Relaxed structures: SeAt

In SeAt, every Se atom was replaced by S or Te. Each began in the structure of SeAt, and the atoms and the lattice relaxed within its symmetry.

SeAt (P-1), relaxed in r2SCAN+D3(BJ) (our DFT code):
{"group": "P-1", "cell": {"a": 4.669, "b": 6.148, "c": 6.596, "alpha": 72.77, "beta": 73.31, "gamma": 71.72}, "sites": [["At", "1a", 0, 0, 0], ["At", "1h", 0.5, 0.5, 0.5], ["Se", "2i", 0.2705, 0.512, 0.1364]]}

SeAt (P-1), relaxed in rVV10 (our DFT code):
{"group": "P-1", "cell": {"a": 4.528, "b": 6.15, "c": 6.756, "alpha": 73.34, "beta": 72.98, "gamma": 73.94}, "sites": [["At", "1a", 0, 0, 0], ["At", "1h", 0.5, 0.5, 0.5], ["Se", "2i", 0.2572, 0.5109, 0.1392]]}

SeAt (P-1), relaxed in BEEF-vdW (VASP):
{"group": "P-1", "cell": {"a": 5.09, "b": 6.48, "c": 6.679, "alpha": 72.69, "beta": 73.44, "gamma": 68.52}, "sites": [["At", "1a", 0, 0, 0], ["At", "1h", 0.5, 0.5, 0.5], ["Se", "2i", 0.2834, 0.5203, 0.1342]]}

SeAt (P-1), relaxed in HSE06+D3(BJ) (VASP):
{"group": "P-1", "cell": {"a": 4.548, "b": 5.903, "c": 6.508, "alpha": 71.75, "beta": 73.0, "gamma": 73.02}, "sites": [["At", "1a", 0, 0, 0], ["At", "1h", 0.5, 0.5, 0.5], ["Se", "2i", 0.269, 0.5023, 0.1408]]}

SeAt (P-1), relaxed in LDA (CP2K) (doubtful: it relaxed to a cell whose proportions differ from the given one's by over 8%):
{"group": "P-1", "cell": {"a": 4.272, "b": 6.151, "c": 6.645, "alpha": 74.9, "beta": 73.6, "gamma": 73.99}, "sites": [["At", "1a", 0, 0, 0], ["At", "1h", 0.5, 0.5, 0.5], ["Se", "2i", 0.2434, 0.5206, 0.1349]]}

SAt (P-1), relaxed in r2SCAN+D3(BJ) (our DFT code):
{"group": "P-1", "cell": {"a": 4.59, "b": 5.953, "c": 6.265, "alpha": 74.92, "beta": 74.4, "gamma": 70.64}, "sites": [["At", "1a", 0, 0, 0], ["At", "1h", 0.5, 0.5, 0.5], ["S", "2i", 0.2953, 0.5197, 0.1211]]}

SAt (P-1), relaxed in rVV10 (our DFT code):
{"group": "P-1", "cell": {"a": 4.498, "b": 5.912, "c": 6.381, "alpha": 75.33, "beta": 73.5, "gamma": 72.77}, "sites": [["At", "1a", 0, 0, 0], ["At", "1h", 0.5, 0.5, 0.5], ["S", "2i", 0.2881, 0.5181, 0.124]]}

SAt (P-1), relaxed in BEEF-vdW (VASP) (doubtful: it relaxed to a cell whose proportions differ from the given one's by over 8%):
{"group": "P-1", "cell": {"a": 5.093, "b": 6.283, "c": 6.344, "alpha": 74.83, "beta": 75.22, "gamma": 66.48}, "sites": [["At", "1a", 0, 0, 0], ["At", "1h", 0.5, 0.5, 0.5], ["S", "2i", 0.3129, 0.5248, 0.1173]]}

SAt (P-1), relaxed in HSE06+D3(BJ) (VASP):
{"group": "P-1", "cell": {"a": 4.477, "b": 5.73, "c": 6.176, "alpha": 74.65, "beta": 73.94, "gamma": 71.94}, "sites": [["At", "1a", 0, 0, 0], ["At", "1h", 0.5, 0.5, 0.5], ["S", "2i", 0.2941, 0.5152, 0.1242]]}

SAt (P-1), relaxed in LDA (CP2K) (doubtful: it relaxed to a cell whose proportions differ from the given one's by over 8%):
{"group": "P-1", "cell": {"a": 4.253, "b": 5.845, "c": 6.288, "alpha": 76.92, "beta": 73.88, "gamma": 73.85}, "sites": [["At", "1a", 0, 0, 0], ["At", "1h", 0.5, 0.5, 0.5], ["S", "2i", 0.2783, 0.5226, 0.1213]]}

TeAt (P-1), relaxed in r2SCAN+D3(BJ) (our DFT code):
{"group": "P-1", "cell": {"a": 4.458, "b": 6.636, "c": 7.411, "alpha": 67.91, "beta": 75.41, "gamma": 74.04}, "sites": [["At", "1a", 0, 0, 0], ["At", "1h", 0.5, 0.5, 0.5], ["Te", "2i", 0.2298, 0.5009, 0.1426]]}

TeAt (P-1), relaxed in rVV10 (our DFT code) (doubtful: this method may have relaxed the cell to another structure than the given one):
{"group": "P-1", "cell": {"a": 4.389, "b": 6.871, "c": 7.604, "alpha": 66.56, "beta": 73.46, "gamma": 71.83}, "sites": [["At", "1a", 0, 0, 0], ["At", "1h", 0.5, 0.5, 0.5], ["Te", "2i", 0.1837, 0.5005, 0.1415]]}

TeAt (P-1), relaxed in BEEF-vdW (VASP) (doubtful: it relaxed to a cell whose proportions differ from the given one's by over 8%):
{"group": "P-1", "cell": {"a": 5.109, "b": 6.745, "c": 7.259, "alpha": 69.1, "beta": 73.41, "gamma": 71.37}, "sites": [["At", "1a", 0, 0, 0], ["At", "1h", 0.5, 0.5, 0.5], ["Te", "2i", 0.2564, 0.5044, 0.1492]]}

TeAt (P-1), relaxed in HSE06+D3(BJ) (VASP):
{"group": "P-1", "cell": {"a": 4.333, "b": 6.369, "c": 7.305, "alpha": 65.47, "beta": 75.3, "gamma": 75.14}, "sites": [["At", "1a", 0, 0, 0], ["At", "1h", 0.5, 0.5, 0.5], ["Te", "2i", 0.2309, 0.4842, 0.1497]]}

SAt (P-1), held on the lattice of SeAt, relaxed in r2SCAN+D3(BJ) (our DFT code):
{"group": "P-1", "cell": {"a": 4.671, "b": 6.153, "c": 6.592, "alpha": 72.77, "beta": 73.31, "gamma": 71.7}, "sites": [["At", "1a", 0, 0, 0], ["At", "1h", 0.5, 0.5, 0.5], ["S", "2i", 0.3069, 0.5295, 0.1225]]}

SAt (P-1), held on the lattice of SeAt, relaxed in rVV10 (our DFT code):
{"group": "P-1", "cell": {"a": 4.533, "b": 6.16, "c": 6.762, "alpha": 73.25, "beta": 72.9, "gamma": 73.82}, "sites": [["At", "1a", 0, 0, 0], ["At", "1h", 0.5, 0.5, 0.5], ["S", "2i", 0.2997, 0.5287, 0.1229]]}

SAt (P-1), held on the lattice of SeAt, relaxed in BEEF-vdW (VASP):
{"group": "P-1", "cell": {"a": 5.092, "b": 6.474, "c": 6.682, "alpha": 72.52, "beta": 73.36, "gamma": 68.55}, "sites": [["At", "1a", 0, 0, 0], ["At", "1h", 0.5, 0.5, 0.5], ["S", "2i", 0.3201, 0.5347, 0.1197]]}

SAt (P-1), held on the lattice of SeAt, relaxed in HSE06+D3(BJ) (VASP):
{"group": "P-1", "cell": {"a": 4.54, "b": 5.89, "c": 6.516, "alpha": 71.85, "beta": 72.97, "gamma": 73.09}, "sites": [["At", "1a", 0, 0, 0], ["At", "1h", 0.5, 0.5, 0.5], ["S", "2i", 0.3066, 0.5232, 0.1263]]}

SAt (P-1), held on the lattice of SeAt, relaxed in LDA (CP2K) (doubtful: it relaxed to a cell whose proportions differ from the given one's by over 8%):
{"group": "P-1", "cell": {"a": 4.269, "b": 6.155, "c": 6.645, "alpha": 74.87, "beta": 73.62, "gamma": 73.93}, "sites": [["At", "1a", 0, 0, 0], ["At", "1h", 0.5, 0.5, 0.5], ["S", "2i", 0.2891, 0.5341, 0.1195]]}
